Relaxed structures: amorphous SiO2/HfO2 with an oxide layer of 50% Ga and 50% La

Each slab has the added oxide between SiO2 below and HfO2 above. Learned potentials melted, quenched and relaxed it. DFT then relaxed only its middle, for up to 12 steps.

A slab (Ga4Hf24La4O108Si24), relaxed in r2SCAN:
164
Lattice="10.5 0 0 0 10.5 0 0 0 29" pbc="T T F"
O 3.676 7.601 5.148
O 3.082 10.198 5.282
O 2.122 2.226 5.445
O 2.661 4.949 5.438
O 5.307 5.463 5.363
O 0.123 4.007 5.64
Si 3.829 6.07 5.745
O 5.762 9.239 5.655
Si 4.127 9.036 5.827
O 0.396 0.261 5.873
O 7.866 4.524 5.897
O 7.292 7.121 5.888
Si 1.979 0.696 6.02
O 8.884 2.026 5.998
Si 1.704 3.715 6.001
O 8.358 9.813 5.952
Si 6.698 5.622 6.244
Si 9.169 3.607 6.322
Si 7.172 8.71 6.321
Si 9.377 0.523 6.45
O 3.804 6.419 7.328
O 4.008 9.13 7.444
O 2.336 0.606 7.615
O 1.901 3.538 7.604
O 6.119 5.39 7.796
O 9.402 3.874 7.907
O 7.287 8.563 7.955
O 9.405 0.626 8.077
O 8.967 6.445 8.191
Si 3.455 10.267 8.439
Si 4.685 5.792 8.519
Si 9.754 5.168 8.812
O 0.86 5.498 8.864
Si 8.414 7.812 8.865
O 4.608 0.813 8.962
Si 2.049 4.348 8.956
O 9.706 8.747 9.134
O 3.635 4.711 9.183
Si 9.717 10.344 9.438
O 4.798 6.961 9.63
O 3.207 9.286 9.812
O 1.571 3.293 10.065
O 0.586 0.236 10.211
O 7.598 7.511 10.213
O 9.334 4.986 10.362
O 8.488 0.151 10.472
Si 3.986 8.033 10.573
O 5.348 8.754 11.283
La 4.226 0.956 11.377
Si 6.754 7.93 11.513
Si 1.645 3.202 11.677
O 3.066 7.338 11.674
Si 0.823 0.453 11.831
Si 9.79 5.058 11.896
O 0.602 2.045 12.142
O 3.146 2.894 12.067
O 0.881 4.625 12.138
Si 8.512 10.34 12.056
O 2.258 0.009 12.35
O 7.794 8.916 12.368
O 6.733 6.696 12.523
O 8.796 4.024 12.629
O 9.798 6.517 12.64
O 10.048 10.201 12.56
O 7.594 0.962 12.74
La 1.888 6.518 13.469
O 5.118 1.472 13.645
Ga 8.22 7.026 13.558
Si 6.659 1.3 14.029
Si 8.371 3.927 14.181
O 7.091 2.912 14.317
O 2.77 4.765 14.375
O 8.095 5.457 14.639
O 9.573 3.253 15.001
O 5.497 6.39 15.119
O 6.947 0.247 15.228
La 4.876 3.758 15.204
O 8.216 7.984 15.152
O 9.773 0.584 15.291
O 0.829 5.983 15.875
Ga 8.953 9.511 15.949
La 1.737 0.454 16.041
Si 9.479 2.008 16.039
Ga 2.09 4.637 16.19
O 3.583 8.146 16.214
Si 4.481 6.805 16.295
Hf 7.254 6.399 16.402
O 0.183 8.904 16.413
O 2.947 2.876 16.46
O 6.942 4.524 16.662
O 3.695 5.458 16.717
O 8.156 1.997 16.919
O 0.35 2.189 16.897
Ga 6.615 0.56 17.056
O 5.56 2.164 17.117
Hf 0.255 7.163 17.358
O 8.802 6.628 17.637
O 5.516 7.104 17.579
O 8.193 9.908 17.61
O 5.272 9.969 18.001
O 2.263 10.071 17.991
O 1.7 4.538 18.18
Hf 7.027 3.251 18.296
O 2.036 7.364 18.27
Hf 3.719 8.537 18.35
Hf 3.651 3.185 18.51
O 8.966 4.042 18.454
O 5.301 4.372 18.5
Hf 0.241 3.098 18.809
O 2.019 2.09 19.196
O 7.213 1.345 19.259
O 10.178 1.323 19.526
O 0.054 6.666 19.476
Hf 8.725 10.389 19.605
O 4.545 1.96 19.7
Hf 1.617 0.244 19.814
Hf 8.814 5.658 19.751
Hf 1.978 5.894 19.792
O 7.179 6.766 19.817
O 3.859 7.028 19.818
Hf 5.486 0.311 19.851
Hf 5.492 5.807 19.863
O 7.117 4.231 20.247
O 3.44 4.439 20.226
O 0.051 9.474 20.203
O 3.561 9.713 20.173
O 7.083 9.525 20.342
O 0.202 4.329 20.367
O 1.844 0.24 21.918
O 5.344 0.243 21.913
O 8.835 0.242 21.915
O 1.846 5.491 21.922
O 5.348 5.494 21.924
O 8.837 5.492 21.926
O 1.848 2.963 22.111
O 5.345 2.966 22.116
O 8.843 2.966 22.114
O 1.847 8.213 22.114
O 5.35 8.212 22.117
O 8.846 8.212 22.114
Hf 0.096 4.079 22.403
Hf 3.597 4.079 22.405
Hf 7.094 4.082 22.408
Hf 0.096 9.327 22.399
Hf 3.599 9.326 22.398
Hf 7.096 9.328 22.398
Hf 1.846 1.49 23.501
Hf 5.345 1.488 23.501
Hf 8.842 1.491 23.5
Hf 1.847 6.742 23.506
Hf 5.348 6.741 23.511
Hf 8.845 6.743 23.51
O 0.089 0.195 23.871
O 3.598 0.192 23.871
O 7.091 0.195 23.872
O 0.097 2.635 23.923
O 3.593 2.635 23.93
O 7.094 2.637 23.93
O 0.097 5.445 23.878
O 3.597 5.445 23.88
O 7.093 5.445 23.888
O 0.097 7.888 23.928
O 3.597 7.887 23.928
O 7.099 7.89 23.933

A slab (Ga4Hf24La4O108Si24), relaxed in r2SCAN:
164
Lattice="10.5 0 0 0 10.5 0 0 0 29" pbc="T T F"
O 2.317 4.683 5.18
O 10.159 4.002 5.343
O 4.77 3.497 5.374
O 4.715 6.122 5.451
O 7.372 3.883 5.732
Si 3.841 4.795 5.773
O 1.594 2.268 5.954
Si 1.159 3.825 5.969
O 6.919 7.622 5.984
O 6.469 1.469 6.206
O 2.811 0.039 6.326
Si 6.066 3.047 6.257
Si 8.874 3.632 6.294
O 8.157 9.908 6.327
Si 5.41 7.195 6.461
O 4.389 8.449 6.529
O 8.982 2.022 6.588
O 9.612 7.793 6.741
Si 7.846 0.887 6.883
Si 8.081 8.376 6.868
Si 2.26 1.358 7.103
Si 3.17 9.232 7.22
O 3.602 4.779 7.372
O 1.856 8.238 7.386
O 1.033 4.197 7.555
O 8.996 4.578 7.617
O 5.712 3.369 7.829
O 3.384 2.216 7.915
Si 0.318 7.854 7.862
O 5.585 6.609 7.976
O 1.217 0.791 8.206
Si 4.162 3.597 8.314
O 7.567 8.204 8.428
O 7.768 0.681 8.469
Si 10.361 4.846 8.47
O 0.245 6.421 8.635
O 3.718 9.927 8.596
O 10.392 9.069 8.838
Si 6.656 7.021 9.171
Si 0.452 10.484 9.324
Si 8.218 1.402 9.849
O 7.376 5.67 9.766
O 3.891 3.781 9.906
O 10.461 4.173 9.887
O 9.825 0.911 10.02
O 7.983 3.007 9.967
Si 3.325 10.257 10.14
O 5.981 7.761 10.443
O 1.669 10.097 10.392
O 3.647 1.264 10.553
Si 7.644 4.404 10.823
O 7.311 0.657 10.908
Si 3.201 2.762 10.999
O 1.597 2.808 11.107
O 4.02 9.276 11.191
Si 0.2 3.85 11.462
O 8.971 4.727 11.748
Si 5.361 8.522 11.729
O 6.385 4.216 11.812
O 10.003 2.553 12.249
Si 7.601 0.059 12.395
O 9.072 9.906 12.43
O 3.732 2.951 12.52
O 0.911 4.943 12.458
O 6.379 9.484 12.516
La 0.638 0.387 12.574
O 4.86 7.47 12.859
O 7.455 1.361 13.362
Ga 6.046 4 13.604
Hf 8.922 2.602 13.909
La 9.198 6.046 13.9
Si 3.616 2.546 14.112
Ga 1.449 4.745 14.206
Si 5.602 6.96 14.205
O 7.219 7.121 14.163
O 0.899 9.115 14.201
O 9.925 1.022 14.428
O 2.892 1.116 14.426
O 7.693 4.108 14.403
O 5.162 5.429 14.462
O 5.129 2.746 14.642
O 1.456 6.525 14.727
O 2.782 3.749 14.867
O 10.329 4.061 14.865
Si 1.521 8.027 15.296
Ga 10.048 9.94 15.399
O 5.394 7.818 15.575
O 8.457 9.248 15.779
O 2.888 8.714 15.897
O 8.805 6.225 16.166
Hf 2.637 0.318 16.365
O 0.645 0.63 16.427
Hf 7.468 7.697 16.375
O 0.344 8.267 16.406
La 4.526 4.324 16.835
O 3.561 1.914 17.129
La 10.038 4.49 17.403
O 3.361 6.325 17.403
Hf 4.5 7.978 17.451
O 6.08 6.419 17.727
O 6.453 9.062 17.704
O 4.079 10.034 17.814
O 1.087 2.745 18.02
O 5.987 2.694 17.988
O 0.784 6.3 18.18
O 1.501 9.805 18.176
Hf 0.014 1.034 18.341
O 8.897 2.178 18.331
Ga 4.904 1.223 18.386
Hf 10.483 8.161 18.398
O 8.527 7.543 18.59
O 9.342 9.92 18.878
O 3.512 4.358 19.035
O 8.402 4.649 18.978
Hf 2.409 6.112 19.346
Hf 7.361 2.902 19.424
O 3.627 7.937 19.378
Hf 7.416 9.51 19.367
Hf 7.142 6.165 19.451
Hf 2.337 2.849 19.575
Hf 2.758 9.753 19.671
O 6.481 0.834 19.764
O 3.653 1.156 19.779
O 1.123 8.052 20.046
O 1.058 1.036 20.059
O 1.183 4.498 20.082
O 6.176 4.489 20.076
O 6.37 7.969 20.11
O 2.271 2.733 21.667
O 7.522 2.73 21.67
O 2.267 6.24 21.665
O 7.519 6.229 21.669
O 2.273 9.731 21.662
O 7.524 9.725 21.67
O 4.998 2.732 21.864
O 10.246 2.733 21.858
O 4.994 6.232 21.861
O 10.242 6.234 21.858
O 4.999 9.731 21.863
O 10.248 9.732 21.857
Hf 0.864 0.982 22.148
Hf 0.86 4.485 22.149
Hf 0.863 7.983 22.146
Hf 6.114 0.981 22.156
Hf 6.111 4.483 22.155
Hf 6.112 7.981 22.154
Hf 3.523 6.233 23.249
Hf 3.526 9.73 23.248
Hf 8.781 9.729 23.25
Hf 3.526 2.731 23.251
Hf 8.778 2.73 23.251
Hf 8.776 6.231 23.251
O 2.235 0.984 23.619
O 7.487 0.983 23.625
O 2.231 4.487 23.62
O 7.485 4.483 23.624
O 2.234 7.988 23.62
O 7.485 7.98 23.627
O 4.675 0.981 23.677
O 9.927 0.98 23.671
O 4.672 4.482 23.677
O 9.925 4.482 23.674
O 4.674 7.979 23.676
O 9.927 7.982 23.674

A slab (Ga4Hf24La4O108Si24), relaxed in r2SCAN:
164
Lattice="10.5 0 0 0 10.5 0 0 0 29" pbc="T T F"
O 1.498 8.148 5.11
O 4.139 8.991 5.24
O 9.318 9.075 5.212
O 3.448 6.298 5.53
O 6.758 9.815 5.48
Si 2.994 7.885 5.713
Si 0.307 8.926 5.901
O 0.81 10.486 6.005
Si 8.231 9.89 6.138
Si 5.265 9.789 6.166
O 5.073 0.924 6.34
O 8.931 0.849 6.53
O 4.364 3.748 6.571
O 0.397 2.699 6.782
Si 3.603 5.219 6.791
Si 0.012 1.104 6.893
Si 4.455 2.186 7.178
O 2.082 4.79 7.221
O 2.825 8.132 7.321
O 10.45 8.149 7.32
O 2.952 1.601 7.376
O 5.263 8.869 7.544
O 8.076 9.159 7.571
Si 1.056 3.74 7.891
O 4.382 6.175 7.899
O 8.307 6.559 7.991
Si 9.045 8.014 8.149
Si 4.171 7.804 8.179
O 0.596 0.721 8.391
O 5.297 2.321 8.576
Si 2.056 1.378 8.709
O 6.665 4.502 8.692
O 10.365 4.466 8.698
O 1.789 2.93 9.119
Si 7.577 5.773 9.225
Si 6.162 3.236 9.615
O 2.923 0.526 9.737
O 3.489 8.018 9.656
O 9.338 8.156 9.711
O 6.361 6.576 10.024
O 1.104 6.304 10.148
Si 10.395 5.158 10.17
O 5.545 0.06 10.277
O 7.179 2.154 10.274
O 8.79 5.506 10.31
O 3.665 5.789 10.593
Si 2.56 6.972 10.559
O 8.062 10.109 10.817
Si 4.099 0.533 10.853
O 5.568 4.167 10.897
Si 5.238 5.792 10.934
Si 6.866 0.692 10.999
Si 9.257 9.053 11.035
O 0.151 9.868 11.143
O 0.191 4.186 11.448
O 4.325 1.976 11.478
O 1.214 1.676 11.907
O 2.255 7.708 11.981
O 3.671 9.956 11.95
Si 1.246 3.26 12.295
O 2.652 4.034 12.286
O 9.124 8.025 12.318
Si 0.443 0.323 12.425
O 5.325 6.449 12.417
O 6.657 0.892 12.578
Ga 4.272 3.259 12.725
Si 2.744 9.027 12.832
O 9.599 0.666 13.177
O 1.46 9.912 13.357
O 7.53 6.357 13.738
Ga 7.926 0.322 13.761
O 5.501 4.311 13.797
Si 5.982 5.879 13.786
Si 8.43 7.751 13.784
O 0.803 3.288 13.883
O 3.599 8.558 14.081
O 7.62 9.056 14.187
O 3.747 2.76 14.47
La 0.834 5.517 14.67
O 9.507 7.303 14.968
Ga 1.954 2.243 15.132
O 7.49 1.34 15.194
O 5.395 6.265 15.267
O 2.888 6.031 15.408
O 0.375 1.237 15.651
O 2.904 0.765 15.803
La 5.289 0.872 15.81
Hf 4.178 4.392 15.771
Hf 3.943 7.764 15.822
O 9.626 4.738 16.045
O 2.214 3.743 16.239
Ga 1.38 10.328 16.207
O 5.428 9.068 16.262
La 9.001 2.443 16.473
O 2.143 8.645 16.469
O 5.56 3.178 16.641
Hf 8.873 6.468 16.843
O 7.036 0.191 17.915
O 0.006 6.534 17.904
O 7.647 7.828 17.862
O 4.231 4.976 17.961
O 7.559 5.359 18.005
O 4.088 7.68 17.975
O 0.896 10.177 18.062
Hf 5.992 9.005 18.235
O 4.145 10.366 18.233
O 10.455 2.383 18.437
Hf 6.142 3.916 18.45
La 1.443 4.091 18.41
O 7.794 2.734 18.535
Hf 2.575 9.054 18.491
O 2.401 2.215 19.422
Hf 0.61 0.973 19.601
Hf 7.421 1.108 19.633
O 5.552 2.38 19.625
Hf 4.068 6.295 19.599
Hf 7.576 6.621 19.736
O 2.176 7.563 19.704
Hf 4.029 1.14 19.799
O 5.804 7.614 19.796
Hf 0.173 6.9 19.928
O 9.264 0.322 20.123
O 5.843 5.12 20.137
O 9.104 7.938 20.089
O 2.442 5.107 20.195
O 9.393 5.326 20.192
O 2.352 10.264 20.214
O 5.838 10.323 20.201
O 0.573 1.073 21.846
O 4.058 1.065 21.841
O 7.577 1.067 21.846
O 0.574 6.322 21.841
O 4.074 6.318 21.844
O 7.556 6.321 21.846
O 0.568 3.799 22.044
O 4.067 3.789 22.027
O 7.562 3.795 22.034
O 0.573 9.045 22.033
O 4.071 9.041 22.035
O 7.574 9.045 22.043
Hf 2.321 4.912 22.325
Hf 5.813 4.914 22.329
Hf 9.315 4.91 22.326
Hf 2.321 10.163 22.327
Hf 5.82 10.156 22.325
Hf 9.324 10.164 22.332
Hf 0.569 2.326 23.43
Hf 4.065 2.325 23.422
Hf 7.565 2.328 23.424
Hf 0.573 7.578 23.424
Hf 4.07 7.574 23.428
Hf 7.569 7.574 23.43
O 2.317 1.034 23.802
O 5.815 1.034 23.788
O 9.322 1.036 23.804
O 2.322 6.285 23.796
O 5.815 6.282 23.807
O 9.318 6.285 23.792
O 2.322 3.477 23.853
O 5.812 3.475 23.853
O 9.311 3.475 23.852
O 2.32 8.727 23.854
O 5.819 8.724 23.855
O 9.325 8.725 23.856

A slab (Ga4Hf24La4O108Si24), relaxed in r2SCAN:
164
Lattice="10.5 0 0 0 10.5 0 0 0 29" pbc="T T F"
O 9.98 6.447 5.21
O 8.835 9.25 5.231
O 8.344 1.584 5.637
O 1.002 4.284 5.556
Si 9.176 7.733 5.848
O 4.013 0.08 6.011
O 3.7 4.014 5.973
O 8.813 4.104 5.951
O 7.734 7.048 6.04
O 5.351 8.254 6.004
O 2.123 1.965 6.077
Si 10.143 5.045 6.05
Si 8.335 0.041 6.159
O 6.27 3.27 6.222
Si 2.203 3.553 6.382
O 1.362 9.98 6.435
Si 7.845 2.907 6.473
O 6.756 10.362 6.499
O 5.545 5.747 6.592
Si 5.262 9.753 6.628
Si 2.582 0.539 6.664
Si 6.294 7.138 6.721
Si 5.084 4.227 6.79
O 10.095 8.07 7.145
O 9.394 0.018 7.415
Si 0.196 9.522 7.5
O 10.331 5.324 7.653
O 1.98 3.914 7.97
O 7.871 2.614 8.088
O 4.989 9.603 8.215
O 2.798 0.661 8.263
O 6.611 7.559 8.269
O 4.756 4.007 8.359
Si 0.583 4.335 8.699
O 10.26 2.956 8.872
O 0.914 9.46 8.949
Si 5.559 8.394 9.164
Si 8.732 2.945 9.429
Si 2.125 10.37 9.493
O 4.38 7.408 9.673
Si 4.818 4.306 9.957
O 8.372 4.378 10.146
O 0.838 5.105 10.066
O 5.991 5.367 10.303
O 3.179 9.437 10.263
O 8.639 1.735 10.503
O 6.35 8.907 10.479
O 1.555 0.873 10.601
O 3.402 4.768 10.593
O 5.224 2.944 10.744
Si 3.495 7.998 10.921
Si 7.406 5.333 11.106
Si 2.025 5.448 11.09
O 2.191 7.063 11.135
O 7.886 6.941 11.318
O 6.427 0.812 11.549
Si 7.419 8.472 11.598
O 8.53 9.711 11.592
Si 8.042 0.815 11.661
O 3.794 1.036 11.896
Si 5.186 1.8 11.855
Si 2.214 0.676 12.076
O 4.353 7.96 12.278
O 1.532 4.941 12.535
O 7.256 4.704 12.559
O 2.122 9.631 12.582
O 1.455 1.73 12.978
O 8.439 1.251 13.191
O 6.95 8.767 13.221
O 5.446 2.269 13.421
Ga 1.275 8.584 13.723
Ga 5.084 8.755 13.685
Si 0.75 5.343 13.912
O 0.535 6.947 13.954
O 10.382 9.849 14.147
O 9.912 4.465 14.198
O 4.514 10.381 14.343
Hf 8.458 10.016 14.392
La 7.213 3.892 14.608
Si 4.746 1.435 14.695
La 0.339 2.287 14.657
O 3.357 2.204 14.999
O 1.781 4.728 15.063
O 5.013 4.689 15.284
O 4.794 8.046 15.343
O 1.951 8.8 15.471
O 8.988 0.942 15.842
O 5.839 1.603 15.882
Hf 3.391 3.966 15.898
O 8.892 8.763 15.878
O 7.472 5.451 16.232
Ga 3.612 9.19 16.225
O 1.293 0.798 16.292
Hf 0.223 9.613 16.291
La 5.467 6.459 16.987
O 3.818 0.279 17.163
La 8.999 6.661 17.287
O 3.397 5.254 17.538
O 3.661 2.718 17.723
O 7.23 2.785 17.723
O 0.57 8.078 17.659
O 0.208 2.647 17.755
O 0.464 5.388 17.754
O 7.062 7.869 17.784
O 3.49 8.059 17.805
Hf 8.881 1.55 17.864
Hf 5.546 1.276 17.97
Hf 2.102 1.286 18.051
Hf 1.999 6.551 18.236
O 10.193 10.489 18.21
O 7.379 0.247 18.289
O 5.538 4.988 19.103
O 8.845 5.012 19.217
Hf 0.214 4.009 19.269
Hf 6.941 8.992 19.34
O 2.159 10.189 19.26
O 5.201 10.24 19.264
Hf 7.203 3.918 19.389
Hf 3.763 3.996 19.354
Ga 3.782 9.039 19.48
Hf 0.329 9.066 19.451
O 1.954 2.535 19.748
O 5.407 2.485 19.74
O 2.039 5.093 19.695
O 8.97 8.193 19.737
O 8.942 2.453 19.78
O 1.855 7.721 19.89
O 5.343 7.817 19.891
O 0.175 3.706 21.461
O 3.674 3.704 21.464
O 7.178 3.709 21.466
O 0.18 8.955 21.473
O 3.689 8.958 21.472
O 7.185 8.96 21.477
O 0.18 1.181 21.655
O 3.68 1.182 21.662
O 7.181 1.185 21.668
O 0.18 6.434 21.66
O 3.68 6.435 21.659
O 7.18 6.436 21.666
Hf 1.929 2.3 21.946
Hf 8.931 2.3 21.949
Hf 5.429 2.3 21.953
Hf 1.931 7.551 21.954
Hf 5.432 7.552 21.958
Hf 8.932 7.554 21.959
Hf 0.178 4.964 23.044
Hf 3.676 4.965 23.046
Hf 7.179 4.965 23.05
Hf 0.182 10.218 23.051
Hf 3.681 10.216 23.053
Hf 7.182 10.218 23.058
O 1.927 3.675 23.414
O 5.427 3.675 23.42
O 8.929 3.676 23.418
O 1.934 8.926 23.423
O 5.432 8.928 23.428
O 8.932 8.927 23.431
O 1.928 0.868 23.477
O 5.428 0.868 23.482
O 8.935 0.869 23.479
O 1.929 6.114 23.475
O 5.426 6.114 23.481
O 8.931 6.115 23.479

A slab (Ga4Hf24La4O108Si24), relaxed in r2SCAN:
164
Lattice="10.5 0 0 0 10.5 0 0 0 29" pbc="T T F"
O 6.786 10.088 5.24
O 9.535 0.22 5.446
O 4.285 0.281 5.434
O 1.712 0.873 5.369
O 4.627 8.132 5.5
O 4.343 5.45 5.747
O 7.779 2.079 5.8
O 3.583 2.873 5.792
O 2.183 6.984 5.815
Si 5.308 9.598 5.851
Si 8.001 0.454 5.978
Si 3.167 1.306 6.001
O 9.868 6.897 6.125
Si 0.483 0.132 6.18
Si 3.774 6.914 6.211
O 8.024 4.979 6.391
O 0.832 9.074 6.454
Si 4.42 4.039 6.575
Si 0.841 7.464 6.603
Si 7.532 3.424 6.724
O 5.934 3.531 6.782
Si 8.569 6.41 7.014
O 7.524 7.674 7.256
O 5.565 9.463 7.448
O 7.997 10.326 7.508
O 0.487 0.898 7.627
O 3.092 1.121 7.606
O 3.866 6.94 7.856
Si 7.041 9.083 8.01
O 8.294 2.97 8.075
O 3.903 4.361 8.089
O 1.005 6.893 8.127
O 9.058 6.115 8.524
Si 1.804 0.98 8.572
Si 3.947 5.738 8.963
Si 10.348 6.792 9.261
O 1.592 2.256 9.542
O 5.429 5.912 9.611
O 7.181 9.19 9.607
O 1.556 10.173 9.57
Si 8.117 2.788 9.67
O 10.094 8.314 9.699
O 7.356 1.39 9.945
O 2.808 5.732 10.06
O 7.058 3.874 10.194
O 9.408 0.075 10.423
O 9.599 2.91 10.364
Si 0.212 9.634 10.352
Si 7.765 10.432 10.521
O 0.333 6.08 10.623
Si 0.642 2.654 10.807
Si 6.249 5.132 10.777
Si 1.715 5.465 11.215
O 7.424 6.088 11.388
O 1.372 3.925 11.473
O 5.12 4.671 11.85
O 0.805 1.554 11.988
O 0.622 9.49 11.954
O 7.197 10.256 11.995
O 2.378 6.081 12.566
Si 0.318 0.326 12.909
Si 8.053 5.928 12.873
Ga 4.159 5.682 12.981
O 9.037 4.712 13.216
O 8.578 7.407 13.371
O 9.418 0.747 13.631
O 4.64 7.345 13.559
O 6.708 5.678 13.798
La 2.874 8.739 13.802
La 6.79 0.575 13.982
O 6.649 2.955 14.204
O 1.183 10.453 14.247
O 4.581 10.356 14.346
Si 6.143 4.39 14.666
O 4.596 4.981 14.787
Si 8.631 7.687 14.976
O 3.648 2.285 15.197
La 9.09 3.622 15.238
O 1.399 7.46 15.301
O 9.485 8.953 15.45
O 9.443 6.291 15.474
Hf 5.316 7.064 15.524
O 7.117 7.971 15.537
Hf 10.056 0.363 15.65
O 1.185 4.767 15.735
Ga 2.268 3.196 15.786
Ga 4.176 0.699 15.935
O 0.791 2.042 15.938
Si 0.531 6.269 15.878
O 8.338 1.375 15.979
O 6.982 4.763 16.015
O 3.912 8.302 15.968
O 5.619 0.472 17.072
O 3.076 0.206 17.505
O 0.393 6.439 17.526
O 5.535 6.473 17.49
La 1.91 8.524 17.502
O 0.316 0.005 17.558
O 2.917 3.314 17.706
O 5.796 3.239 17.844
O 8.34 3.379 17.757
Hf 7.089 1.587 17.919
O 2.969 6.507 17.947
O 0.481 3.341 18.04
O 8.105 6.848 17.97
O 8.06 10.12 17.98
Hf 6.914 5.005 18.088
Hf 1.546 1.601 18.179
Ga 7.254 8.479 18.269
Hf 1.706 4.964 18.369
O 5.572 8.639 18.974
Hf 4.397 10.356 19.202
Hf 4.431 3.237 19.326
Hf 4.413 6.82 19.254
O 0.225 8.494 19.279
Hf 9.548 3.303 19.413
Hf 9.608 6.803 19.365
Hf 9.6 10.204 19.35
O 5.582 1.423 19.531
O 5.503 5.057 19.585
O 0.254 1.431 19.671
O 2.995 1.544 19.727
O 8.25 1.58 19.703
O 3.173 8.62 19.69
O 8.236 4.985 19.782
O 0.272 5.141 19.752
O 3.023 4.865 19.862
O 8.285 8.495 19.899
O 4.178 3.273 21.462
O 9.429 3.269 21.459
O 4.178 6.772 21.461
O 9.427 6.768 21.459
O 4.178 10.27 21.461
O 9.427 10.268 21.46
O 1.649 3.269 21.658
O 6.9 3.268 21.656
O 1.65 6.771 21.656
O 6.899 6.769 21.654
O 1.65 10.271 21.657
O 6.899 10.269 21.655
Hf 2.762 1.52 21.945
Hf 8.012 1.519 21.941
Hf 2.763 5.022 21.945
Hf 8.013 5.019 21.942
Hf 2.764 8.521 21.944
Hf 8.012 8.52 21.942
Hf 0.175 3.268 23.045
Hf 5.427 3.269 23.047
Hf 0.175 6.768 23.045
Hf 5.426 6.768 23.045
Hf 0.176 10.268 23.046
Hf 5.426 10.268 23.046
O 4.129 1.522 23.419
O 9.378 1.522 23.417
O 4.129 5.026 23.421
O 9.379 5.021 23.418
O 4.129 8.522 23.42
O 9.378 8.52 23.417
O 1.321 1.518 23.469
O 6.571 1.519 23.468
O 1.319 5.019 23.467
O 6.571 5.018 23.467
O 1.321 8.519 23.469
O 6.572 8.518 23.465

A slab (Ga4Hf24La4O108Si24), relaxed in r2SCAN:
164
Lattice="10.5 0 0 0 10.5 0 0 0 29" pbc="T T F"
O 10.209 9.089 5.364
O 5.078 9.391 5.429
O 7.659 10.104 5.354
O 9.969 1.146 5.452
O 5.818 1.536 5.469
O 4.571 6.675 5.545
O 2.568 8.235 5.564
O 1.618 2.688 5.715
Si 6.171 0 5.93
O 4.926 4.071 5.916
Si 9.177 10.267 5.885
O 2.42 5.132 5.956
Si 4.148 8.184 6.019
O 7.561 3.459 6.104
Si 1.2 8.951 6.078
O 1.77 10.483 6.09
Si 0.911 1.338 6.22
Si 6.017 2.934 6.308
Si 4.015 5.354 6.333
Si 1.333 4.062 6.549
O 10.188 4.301 6.556
Si 8.727 3.839 7.193
O 0.701 8.116 7.382
O 9.097 10.41 7.524
O 6.209 0.022 7.56
O 4.386 8.223 7.641
O 0.667 1.459 7.82
O 5.759 2.565 7.879
O 4.184 5.686 7.942
O 1.819 3.884 8.071
O 8.077 5.046 8.054
O 8.884 2.545 8.166
Si 9.695 1.157 8.41
Si 5.887 1.155 8.67
Si 4.749 7.035 8.701
O 6.361 6.863 8.912
Si 0.97 7.788 8.917
O 2.066 6.514 9.02
O 4.343 0.978 9.195
Si 2.086 4.886 9.306
Si 7.302 5.634 9.383
O 10.251 6.858 9.472
O 9.498 0.734 9.935
O 6.914 1.151 9.894
O 1.126 9.016 9.928
O 3.423 4.459 10.137
O 0.848 4.336 10.204
O 4.226 7.556 10.185
O 6.382 4.672 10.33
O 7.728 9.199 10.509
Si 8.085 0.234 10.608
Si 3.588 0.996 10.606
O 1.995 1.287 10.649
O 8.243 6.196 10.605
Si 9.776 6.489 10.974
O 3.945 10.06 11.264
O 4.158 2.238 11.536
Si 3.801 8.447 11.487
Si 3.659 3.812 11.597
Si 0.794 8.878 11.571
Si 0.72 4.057 11.788
O 10.028 7.877 11.79
Si 6.428 4.687 11.99
O 2.235 8.186 11.995
Si 1.197 1.235 12.119
O 0.179 2.558 12.144
O 10.274 5.356 12.091
O 0.399 10.322 12.098
O 8.163 0.553 12.206
O 7.471 3.535 12.418
O 2.252 4.093 12.406
O 4.859 4.448 12.444
La 7.064 8.305 12.53
O 4.64 8.164 12.821
O 6.837 5.974 12.86
Ga 7.857 1.995 13.226
O 2.225 1.188 13.326
O 0.699 8.515 14.277
O 6.621 1.228 14.359
La 4.238 1.514 14.374
O 7.997 7.885 14.466
La 2.904 8.309 14.684
O 8.576 2.886 15.241
La 7.553 5.51 15.229
Hf 9.676 8.455 15.438
O 4.09 10.136 15.515
O 1.019 3.869 15.615
O 3.392 6.292 15.606
O 4.059 3.378 15.663
Ga 2.648 4.635 15.776
Ga 7.635 1.232 15.943
O 9.008 10.372 15.873
O 9.644 6.456 15.956
Hf 10.008 3.227 16.753
O 6.074 1.025 17.041
O 5.934 5.431 16.986
O 0.38 8.729 17.211
O 5.655 8.351 17.323
O 8.384 4.753 17.421
O 3.123 8.415 17.371
Ga 4.266 3.128 17.51
O 3.429 1.47 17.633
O 0.495 1.635 17.613
O 8.504 1.649 17.637
Hf 4.433 6.705 17.649
Hf 4.502 10.108 17.562
O 3.233 4.761 17.666
O 8.48 8.337 17.697
Hf 9.616 10.317 17.928
Hf 9.573 6.456 17.963
O 0.233 4.571 18.119
O 5.635 3.179 18.697
Hf 6.914 4.857 18.899
Hf 1.717 8.501 18.868
Hf 1.915 1.308 19.011
Hf 6.946 1.479 18.987
Hf 6.89 8.393 18.982
Hf 1.846 5.049 19.127
O 5.729 6.623 19.234
O 0.608 6.814 19.168
O 5.779 10.159 19.176
O 0.583 10.184 19.304
O 3.071 6.729 19.386
O 3.086 10.116 19.37
O 8.261 10.254 19.45
O 8.225 6.515 19.481
O 2.603 3.159 19.555
O 8.007 3.198 19.59
O 1.784 1.418 21.141
O 7.035 1.42 21.145
O 1.789 4.921 21.143
O 7.038 4.918 21.144
O 1.787 8.422 21.144
O 7.038 8.421 21.145
O 4.313 1.42 21.343
O 9.563 1.419 21.34
O 4.316 4.918 21.342
O 9.566 4.919 21.338
O 4.316 8.42 21.341
O 9.564 8.419 21.348
Hf 3.202 3.169 21.628
Hf 8.451 3.169 21.627
Hf 3.204 6.669 21.627
Hf 8.453 6.668 21.629
Hf 3.202 10.168 21.627
Hf 8.452 10.169 21.63
Hf 0.539 1.418 22.728
Hf 5.787 1.419 22.732
Hf 0.538 4.918 22.729
Hf 5.79 4.917 22.731
Hf 0.542 8.418 22.732
Hf 5.789 8.419 22.73
O 1.834 3.168 23.099
O 7.085 3.168 23.101
O 1.836 6.67 23.1
O 7.086 6.667 23.102
O 1.837 10.17 23.101
O 7.085 10.171 23.103
O 4.643 3.169 23.156
O 9.894 3.169 23.151
O 4.646 6.67 23.153
O 9.895 6.666 23.155
O 4.644 10.169 23.154
O 9.896 10.171 23.156
